Relaxed surfaces of CaAl2O4 (Pnma)

Miller indices refer to the conventional cell with roughly a = 8.9 Å, b = 2.9 Å, c = 10.3 Å. A slab's termination, or an adsorbate's site, needn't be the most stable one. Unless it was free, the lattice is the bulk crystal's, which may come from another functional.

A (011) slab (32 Al, 16 Ca and 64 O atoms), relaxed in r2SCAN:
112
Lattice="8.9067 0 0 0 10.7054 0 0 0 25.5344" pbc="T T F"
O 2.114 4.254 7.623
O 2.339 9.607 7.623
O 8.408 5.209 7.688
O 4.952 10.561 7.688
O 8.107 0.17 7.792
O 4.49 2.911 7.828
O 5.253 5.523 7.792
O 8.87 8.263 7.828
Ca 2.055 1.96 7.914
Al 3.813 4.544 7.93
Ca 2.398 7.313 7.914
Al 0.641 9.897 7.93
Ca 6.794 3.905 8.287
Ca 6.566 9.257 8.287
Al 5.012 1.379 8.459
Al 8.348 6.732 8.459
O 0.015 2.656 8.575
O 4.438 8.009 8.575
Al 0.695 4.363 8.898
Al 3.758 9.716 8.898
O 1.049 0.198 9.428
Al 8.255 1.148 9.428
O 3.405 5.551 9.428
Al 5.105 6.5 9.428
O 3.667 0.937 9.546
O 0.786 6.29 9.546
O 6.346 1.688 9.607
O 7.014 7.04 9.607
O 1.873 3.642 10.365
O 8.262 4.469 10.448
O 2.581 8.995 10.365
O 5.098 9.822 10.448
O 5.415 4.905 10.58
O 7.945 10.257 10.58
Al 3.632 4.201 10.689
Al 0.822 9.554 10.689
Al 4.945 0.854 11.078
Ca 2.132 1.413 11.123
Al 8.415 6.207 11.078
Ca 2.321 6.766 11.123
O 8.691 1.928 11.253
O 4.669 7.281 11.253
O 4.199 2.63 11.482
Ca 6.631 3.226 11.466
O 0.254 7.982 11.482
Ca 6.73 8.578 11.466
Al 0.533 3.683 11.734
Al 3.92 9.036 11.734
O 3.745 0.14 12.319
Al 8.157 0.465 12.273
O 3.419 5.016 12.255
O 0.708 5.492 12.319
Al 5.203 5.817 12.273
O 1.034 10.369 12.255
O 6.263 0.946 12.444
O 7.097 6.299 12.444
O 1.81 2.871 13.09
O 2.643 8.224 13.09
O 8.198 3.678 13.215
O 5.162 9.03 13.215
Al 3.704 3.353 13.262
O 5.488 4.154 13.279
Al 0.75 8.705 13.262
O 7.873 9.506 13.279
Al 4.987 0.134 13.8
Al 8.373 5.487 13.8
Ca 2.177 0.592 14.069
O 8.652 1.188 14.052
Ca 2.276 5.944 14.069
O 4.708 6.54 14.052
O 4.237 1.889 14.281
O 0.216 7.242 14.281
Ca 6.586 2.404 14.411
Ca 6.774 7.757 14.411
Al 0.491 2.963 14.456
Al 3.962 8.316 14.456
Al 5.275 4.969 14.846
Al 8.085 10.322 14.846
O 3.492 4.265 14.955
O 0.961 9.618 14.955
O 0.644 4.701 15.086
O 3.809 10.054 15.086
O 6.326 0.175 15.169
O 7.034 5.528 15.169
O 1.892 2.13 15.927
O 2.561 7.482 15.927
O 8.12 2.88 15.988
O 5.24 8.233 15.988
Al 3.802 2.67 16.106
O 5.502 3.619 16.106
Al 0.652 8.022 16.106
O 7.858 8.972 16.106
Al 8.212 4.807 16.636
Al 5.148 10.16 16.636
O 4.469 1.161 16.959
O 8.892 6.514 16.959
Al 0.559 2.438 17.075
Al 3.894 7.791 17.075
Ca 2.113 5.265 17.248
Ca 2.341 10.618 17.248
Ca 6.508 1.857 17.621
Al 5.094 4.626 17.605
Ca 6.852 7.21 17.621
Al 8.266 9.979 17.605
O 0.037 0.907 17.707
O 3.654 3.647 17.742
O 4.417 6.259 17.707
O 0.8 9 17.742
O 0.499 3.961 17.847
O 3.954 9.314 17.847
O 6.792 4.916 17.912
O 6.568 10.268 17.912

A (111) slab (48 Al, 24 Ca and 96 O atoms), relaxed in r2SCAN with the first 66 atoms held:
168
Lattice="9.3567 0 0 0.8783 10.6693 0 0 0 30.8049" pbc="T T F"
O 6.306 5.234 12.355
O 1.188 0.29 12.458
O 1.315 6.172 12.499
Al 5.421 1.237 12.56
O 5.559 7.64 12.742
O 4.676 3.029 12.786
O 8.92 4.498 13.03
Al 4.814 9.432 12.969
O 9.047 10.379 13.071
O 3.929 5.435 13.174
O 3.802 0.596 13.409
Al 1.349 9.414 13.368
O 1.943 3.489 13.555
Al 9.053 6.309 13.553
Ca 6.951 3.436 13.651
Ca 7.524 8.76 13.693
O 3.175 8.758 13.802
O 8.915 1.993 13.923
Al 5.588 6.128 13.91
O 9.798 7.979 14.243
Al 3.769 3.844 14.257
O 6.182 1.213 14.365
Ca 1.833 1.211 14.474
Ca 2.406 6.535 14.516
Al 0.304 3.663 14.613
O 7.414 6.482 14.611
Al 8.008 0.558 14.799
O 5.554 9.375 14.758
O 5.428 4.536 14.993
O 9.794 5.474 15.137
O 1.188 10.261 15.096
Al 4.543 0.539 15.198
O 3.798 2.331 15.424
O 4.681 6.942 15.381
Al 3.935 8.734 15.607
O 8.042 3.8 15.668
O 8.168 9.681 15.709
O 3.051 4.737 15.812
Al 9.827 8.716 16.006
O 3.802 10.567 16.047
O 1.064 2.791 16.194
Al 8.175 5.611 16.192
Ca 6.072 2.738 16.289
Ca 6.645 8.062 16.331
O 2.296 8.06 16.44
Al 4.71 5.43 16.548
O 8.037 1.295 16.561
Al 2.89 3.146 16.895
O 8.92 7.281 16.882
O 5.304 0.515 17.003
Ca 0.955 0.513 17.112
Ca 1.528 5.837 17.154
O 6.536 5.784 17.249
Al 8.782 2.965 17.251
O 4.676 8.677 17.396
Al 8.008 10.529 17.437
O 4.549 3.838 17.631
O 9.667 9.564 17.734
O 8.915 4.776 17.775
Al 4.543 10.51 17.836
O 3.802 6.244 18.019
O 2.919 1.633 18.062
Al 3.057 8.036 18.245
O 7.163 3.102 18.306
O 7.29 8.983 18.347
O 2.172 4.039 18.45
O 3.26 10.582 6.631
Ca 3.635 3.348 6.941
O 1.237 8.472 7.155
O 5.414 4.401 7.423
Ca 7.512 10.536 7.422
Ca 7.577 4.697 7.476
Ca 2.753 6.827 7.461
O 7.619 8.27 7.507
Al 1.791 10.108 7.482
O 8.875 0.486 7.551
O 9.489 5.906 7.581
Al 9.214 7.619 7.923
O 2.44 4.706 8.04
Al 3.325 0.11 8.076
O 4.225 1.633 8.083
O 4.819 6.97 8.061
O 9.062 3.267 8.588
Al 6.267 7.808 8.591
O 5.552 9.752 8.595
Al 0.848 4.67 8.75
O 6.882 1.513 8.901
Al 8.664 1.541 8.982
Al 5.228 5.352 8.989
O 2.747 10.34 9.09
O 6.934 5.984 9.272
Al 5.328 2.106 9.452
O 9.463 7.919 9.594
O 5.375 3.76 10.032
O 6.482 8.321 10.281
O 9.079 0.444 10.365
O 0.454 5.294 10.352
Al 5.523 9.881 10.488
O 4.722 6.106 10.578
O 4.577 1.066 10.659
Al 2.179 10.082 10.826
Ca 7.82 4.021 10.87
Ca 8.47 9.526 10.953
O 2.811 4.148 11.096
Al 9.768 6.974 11.05
O 3.967 9.454 11.247
O 0.436 2.735 11.347
Al 6.398 6.789 11.321
Al 4.514 4.512 11.621
O 1.37 8.631 11.595
Ca 2.697 2.028 11.69
O 7.077 1.928 11.846
Ca 3.321 7.231 11.813
Al 1.215 4.333 11.966
O 8.235 7.155 11.996
O 6.437 10.059 12.104
Al 8.865 1.367 12.168
Al 8.97 7.906 18.637
O 2.92 9.884 18.701
O 0.243 2.119 18.809
Al 7.264 4.94 18.839
Ca 5.157 2.042 18.992
O 1.401 7.346 18.959
Ca 5.781 7.245 19.115
O 7.108 0.642 19.21
Al 3.964 4.762 19.183
Al 2.08 2.484 19.484
O 8.042 6.539 19.458
O 5.39 10.489 19.558
O 5.668 5.126 19.709
Al 8.067 2.3 19.755
Ca 0.658 5.252 19.935
Ca 0.887 10.416 19.852
Al 7.178 9.861 19.979
O 3.902 8.207 20.146
O 3.756 3.167 20.226
Al 3.833 10.062 20.317
O 8.756 8.83 20.439
O 1.997 0.952 20.524
O 8.024 3.979 20.453
O 3.104 5.513 20.773
O 8.372 1.354 21.211
Al 3.151 7.167 21.353
O 1.545 3.289 21.533
O 6.61 9.603 21.714
Al 3.25 3.921 21.816
Al 9.171 7.732 21.823
O 1.596 7.76 21.903
Al 7.631 4.603 22.055
Al 2.211 1.465 22.214
O 8.774 6.007 22.217
O 3.805 10.191 22.21
O 3.66 2.303 22.744
O 4.253 7.64 22.722
Al 5.153 9.164 22.729
O 6.038 4.567 22.765
Al 8.621 1.654 22.882
O 8.346 3.368 23.224
O 0.86 1.003 23.298
Ca 5.726 2.446 23.344
Ca 0.901 4.577 23.329
O 8.96 8.787 23.254
Al 7.565 9.834 23.323
O 3.065 4.872 23.381
Ca 1.844 9.407 23.383
O 7.241 0.801 23.65
Ca 4.844 5.925 23.864
O 6.097 9.36 24.174

A (110) slab (48 Al, 24 Ca and 96 O atoms), relaxed in r2SCAN with the first 66 atoms held:
168
Lattice="9.3567 0 0 0 10.3144 0 0 0 32.017" pbc="T T F"
O 7.29 10.112 12.968
O 2.924 0.741 13.068
Al 2.89 4.098 13.057
Al 3.057 9.171 13.111
O 8.037 2.223 13.208
Al 8.782 4.014 13.448
O 3.802 7.38 13.351
O 8.915 5.898 13.491
Al 8.949 9.255 13.502
O 4.549 4.955 13.591
O 5.304 1.582 13.834
Ca 0.955 1.608 13.94
Ca 5.767 8.706 13.983
O 1.418 8.732 14.089
O 2.172 5.359 14.332
Al 7.129 1.06 14.422
O 7.163 4.416 14.433
Al 7.296 6.301 14.476
O 2.919 2.934 14.573
O 8.042 8.091 14.715
Al 3.665 1.144 14.812
Al 3.832 6.217 14.866
O 3.798 9.573 14.855
O 8.789 0.202 14.956
O 0.186 3.575 15.199
Ca 5.194 3.549 15.305
Ca 0.649 6.765 15.348
O 5.657 6.739 15.454
O 6.412 10.112 15.697
O 2.046 0.741 15.797
Al 2.012 4.098 15.786
Al 2.179 9.171 15.84
O 7.159 2.223 15.937
O 2.924 7.38 16.08
Al 7.904 4.014 16.177
O 8.037 5.898 16.22
Al 8.071 9.255 16.231
O 3.671 4.955 16.32
O 4.425 1.582 16.563
Ca 0.077 1.608 16.669
Ca 4.889 8.706 16.712
O 0.54 8.732 16.818
O 1.294 5.359 17.061
Al 6.251 1.06 17.151
O 6.285 4.416 17.162
Al 6.418 6.301 17.204
O 2.041 2.934 17.301
O 7.163 8.091 17.444
Al 2.786 1.144 17.541
Al 2.953 6.217 17.595
O 2.919 9.573 17.584
O 7.91 0.202 17.685
O 8.664 3.575 17.928
Ca 4.316 3.549 18.034
Ca 9.128 6.765 18.077
O 4.779 6.739 18.183
O 5.533 10.112 18.426
O 1.167 0.741 18.526
Al 1.134 4.098 18.515
Al 1.3 9.171 18.569
O 6.28 2.223 18.666
O 2.046 7.38 18.809
Al 7.025 4.014 18.906
O 7.159 5.898 18.949
O 2.793 4.955 19.049
Al 7.192 9.255 18.96
O 9.227 10.226 7.541
O 4.353 0.523 7.575
O 5.392 7.678 7.72
Al 4.412 9.128 7.938
Ca 2.995 2.23 8.065
Ca 7.337 8.915 8.095
Al 1.117 9.216 8.278
O 2.796 8.646 8.442
O 7.033 1.289 8.536
O 0.256 7.657 8.508
O 4.028 5.38 8.793
O 8.807 4.571 8.873
Al 8.696 0.868 9.05
O 4.743 2.824 9.156
Al 8.76 6.268 9.188
Al 5.337 6.509 9.226
Al 5.348 1.079 9.265
O 5.402 9.529 9.449
Ca 6.932 3.453 9.454
Ca 2.369 6.543 9.489
O 1.123 0.067 9.63
O 7.155 6.866 9.618
O 2.009 3.583 9.766
Al 3.868 4.109 10.237
O 8.907 2.189 10.35
O 8.171 9.925 10.261
O 3.747 0.722 10.371
Al 0.304 4.011 10.521
O 4.523 7.441 10.585
Al 3.862 9.211 10.557
O 0.355 6.009 10.709
O 5.46 5.006 10.797
Al 0.476 9.364 11
Ca 1.883 1.703 11.118
O 6.191 1.539 11.153
Ca 6.617 8.675 11.195
O 2.233 8.733 11.382
O 3.048 5.377 11.55
O 8.068 4.421 11.637
Al 7.93 1.089 11.72
O 3.837 2.957 11.852
Al 8.196 6.252 11.875
O 8.929 8.079 11.986
Al 4.545 1.183 12.084
Al 4.668 6.185 12.077
O 4.665 9.565 12.167
O 0.275 0.264 12.271
O 1.056 3.593 12.46
Ca 6.09 3.573 12.47
Ca 1.588 6.74 12.554
O 6.557 6.744 12.672
O 3.526 1.587 19.345
Ca 8.494 1.582 19.463
Ca 3.993 8.73 19.547
O 9.027 8.75 19.557
O 0.451 5.421 19.746
O 5.418 4.408 19.85
Al 5.414 1.028 19.94
Al 5.538 6.34 19.933
O 1.154 2.922 20.031
Al 1.886 1.095 20.142
O 6.245 8.114 20.165
Al 2.153 6.247 20.297
O 2.014 9.578 20.38
O 7.034 0.22 20.467
O 7.849 3.576 20.635
Ca 3.466 3.518 20.822
O 3.892 6.696 20.864
Ca 8.2 6.86 20.899
Al 0.25 4.207 21.017
O 4.623 10.163 21.22
O 0.371 0.852 21.308
O 5.56 2.283 21.432
Al 6.22 4.054 21.46
Al 0.422 9.168 21.496
O 6.335 5.879 21.646
O 1.175 7.347 21.667
O 1.912 4.767 21.756
Al 6.215 9.267 21.78
O 8.074 8.74 22.251
O 2.927 1.709 22.399
O 8.959 5.224 22.387
Ca 7.714 1.386 22.528
O 4.681 4.372 22.568
Ca 3.15 8.61 22.563
Al 1.323 1.111 22.829
Al 4.745 1.351 22.791
Al 4.734 6.236 22.752
O 5.34 7.981 22.861
Al 1.387 6.025 22.966
O 1.275 9.728 23.144
O 6.055 0.223 23.224
O 0.469 2.499 23.509
O 3.049 6.446 23.481
O 7.287 3.488 23.575
Al 8.966 4.059 23.739
Ca 2.746 3.758 23.922
Ca 7.088 7.387 23.952
Al 5.671 3.971 24.079
O 4.691 2.521 24.297
O 5.73 5.681 24.442
O 0.856 5.069 24.476

A (011) slab (48 Al, 24 Ca and 96 O atoms), relaxed in r2SCAN with the first 60 atoms held:
168
Lattice="8.9067 0 0 0 10.7054 0 0 0 31.0585" pbc="T T F"
O 6.264 0.948 12.5
O 7.097 6.301 12.5
O 1.81 2.869 13.034
O 2.643 8.222 13.034
Al 3.728 3.372 13.174
Al 0.725 8.725 13.174
O 8.217 3.679 13.259
O 5.143 9.032 13.259
O 5.471 4.198 13.404
O 7.889 9.551 13.404
Al 5.003 0.142 13.764
Al 8.357 5.495 13.764
Ca 2.156 0.59 13.888
Ca 2.297 5.943 13.888
O 8.674 1.182 14.053
O 4.687 6.535 14.053
O 4.22 1.868 14.243
O 0.233 7.22 14.243
Ca 6.61 2.46 14.408
Ca 6.75 7.812 14.408
Al 0.55 2.907 14.533
Al 3.904 8.26 14.533
O 3.436 4.204 14.893
O 1.018 9.557 14.893
O 0.69 4.723 15.037
O 3.764 10.076 15.037
Al 5.178 5.03 15.122
Al 8.182 10.383 15.122
O 6.264 0.181 15.262
O 7.097 5.533 15.262
O 1.81 2.101 15.796
O 2.643 7.454 15.796
Al 3.728 2.604 15.936
Al 0.725 7.957 15.936
O 8.217 2.911 16.021
O 5.143 8.264 16.021
O 5.471 3.431 16.166
O 7.889 8.783 16.166
Al 8.357 4.727 16.526
Al 5.003 10.08 16.526
Ca 2.297 5.175 16.65
Ca 2.156 10.528 16.65
O 8.674 0.414 16.815
O 4.687 5.767 16.815
O 4.22 1.1 17.006
O 0.233 6.453 17.006
Ca 6.61 1.692 17.17
Ca 6.75 7.045 17.17
Al 0.55 2.14 17.295
Al 3.904 7.492 17.295
O 3.436 3.436 17.655
O 1.018 8.789 17.655
O 0.69 3.956 17.799
O 3.764 9.308 17.799
Al 5.178 4.263 17.885
Al 8.182 9.615 17.885
O 7.097 4.766 18.024
O 6.264 10.118 18.024
O 1.81 1.334 18.558
O 2.643 6.686 18.558
O 2.127 4.259 7.603
O 2.327 9.612 7.603
O 8.404 5.2 7.686
O 4.956 10.553 7.686
O 8.085 0.178 7.801
O 4.504 2.917 7.834
O 5.275 5.53 7.801
O 8.856 8.27 7.834
Ca 2.045 1.968 7.886
Al 3.829 4.553 7.908
Ca 2.408 7.321 7.886
Al 0.625 9.906 7.908
Ca 6.795 3.917 8.349
Ca 6.565 9.269 8.349
Al 5.013 1.376 8.448
Al 8.347 6.728 8.448
O 0.015 2.653 8.584
O 4.439 8.005 8.584
Al 0.704 4.362 8.893
Al 3.75 9.714 8.893
O 1.036 0.201 9.41
O 3.417 5.553 9.41
O 3.665 0.929 9.526
Al 8.246 1.147 9.454
O 0.788 6.282 9.526
Al 5.115 6.499 9.454
O 6.32 1.667 9.645
O 7.041 7.02 9.645
O 1.882 3.644 10.339
O 2.571 8.996 10.339
O 8.252 4.456 10.453
O 5.108 9.809 10.453
Al 3.655 4.204 10.645
O 5.431 4.9 10.587
Al 0.798 9.556 10.645
O 7.929 10.252 10.587
Al 4.973 0.85 11.055
Ca 2.129 1.424 11.062
Al 8.387 6.202 11.055
Ca 2.324 6.776 11.062
O 8.675 1.917 11.266
O 4.685 7.27 11.266
O 4.225 2.637 11.462
Ca 6.631 3.242 11.516
O 0.228 7.989 11.462
Ca 6.729 8.594 11.516
Al 0.536 3.665 11.751
Al 3.917 9.018 11.751
O 3.433 5.006 12.208
O 1.021 10.358 12.208
O 3.754 0.142 12.277
O 0.7 5.495 12.277
Al 8.156 0.461 12.36
Al 5.204 5.814 12.36
Al 3.702 1.821 18.699
Al 0.751 7.174 18.699
O 8.207 2.14 18.781
O 5.153 7.493 18.781
O 5.474 2.629 18.85
O 7.886 7.982 18.85
Al 8.37 3.969 19.307
Al 4.99 9.322 19.307
Ca 2.276 4.393 19.543
Ca 2.178 9.746 19.543
O 4.681 4.998 19.597
O 8.679 10.351 19.597
O 4.222 0.365 19.792
O 0.231 5.718 19.792
Ca 6.583 0.858 19.996
Al 0.52 1.432 20.003
Ca 6.778 6.211 19.996
Al 3.934 6.785 20.003
Al 5.252 3.431 20.413
Al 8.108 8.784 20.413
O 3.475 2.735 20.471
O 0.978 8.088 20.471
O 0.655 3.179 20.606
O 3.799 8.531 20.606
O 7.024 3.991 20.719
O 6.336 9.344 20.719
O 1.866 0.615 21.414
O 2.587 5.968 21.414
O 8.118 1.353 21.532
O 5.242 6.706 21.532
Al 3.792 1.135 21.604
O 5.49 2.081 21.649
Al 0.661 6.488 21.604
O 7.871 7.434 21.649
Al 8.203 3.273 22.165
Al 5.157 8.626 22.165
O 8.892 4.982 22.475
O 4.468 10.335 22.475
Al 0.56 0.906 22.61
Al 3.893 6.259 22.61
Ca 2.112 3.718 22.709
Ca 2.342 9.071 22.709
Ca 6.498 0.314 23.173
Al 5.078 3.082 23.15
O 4.403 4.717 23.225
Ca 6.862 5.666 23.173
Al 8.282 8.434 23.15
O 0.05 10.07 23.225
O 3.632 2.104 23.258
O 0.821 7.457 23.258
O 0.502 2.434 23.373
O 3.951 7.787 23.373
O 6.78 3.376 23.455
O 6.58 8.728 23.455

A (001) slab (16 Al, 8 Ca and 32 O atoms), relaxed in r2SCAN with the first 34 atoms held:
56
Lattice="2.8667 0 0 0 8.9067 0 0 0 34.9375" pbc="T T F"
Ca 0.717 2.156 11.341
O 2.15 6.264 11.315
O 0.717 8.674 11.956
O 0.717 4.22 12.667
O 2.15 1.81 13.308
Ca 0.717 6.61 13.282
Al 0.717 0.55 13.747
Al 2.15 3.728 13.831
O 2.15 8.217 14.149
O 2.15 5.471 14.688
O 0.717 3.436 15.092
O 0.717 0.69 15.631
Al 0.717 5.178 15.95
Al 2.15 8.357 16.034
Ca 2.15 2.297 16.498
O 0.717 7.097 16.472
O 2.15 4.687 17.113
O 2.15 0.233 17.824
Ca 2.15 6.75 18.439
O 0.717 2.643 18.465
Al 2.15 3.904 18.904
Al 0.717 0.725 18.988
O 0.717 5.143 19.306
O 0.717 7.889 19.845
O 2.15 1.018 20.249
O 2.15 3.764 20.789
Al 2.15 8.182 21.107
Al 0.717 5.003 21.191
O 2.15 6.264 21.629
Ca 0.717 2.156 21.656
O 0.717 8.674 22.27
O 0.717 4.22 22.982
O 2.15 1.81 23.623
Ca 0.717 6.61 23.596
O 2.15 0.156 7.608
Ca 2.15 6.904 8.092
O 0.717 2.632 8.283
O 0.717 5.079 8.346
Al 0.717 0.787 8.522
Al 2.15 3.748 8.537
O 0.717 7.787 9.589
O 2.15 1.033 10.003
O 2.15 3.948 10.382
Al 2.15 8.236 10.767
Al 0.717 5.054 10.934
Al 0.717 0.601 24.003
Al 2.15 3.782 24.171
O 2.15 8.402 24.556
O 2.15 5.486 24.934
O 0.717 3.334 25.349
Al 0.717 5.24 26.416
Al 2.15 8.201 26.4
O 0.717 0.626 26.591
O 0.717 7.085 26.654
Ca 2.15 2.451 26.845
O 2.15 4.609 27.33
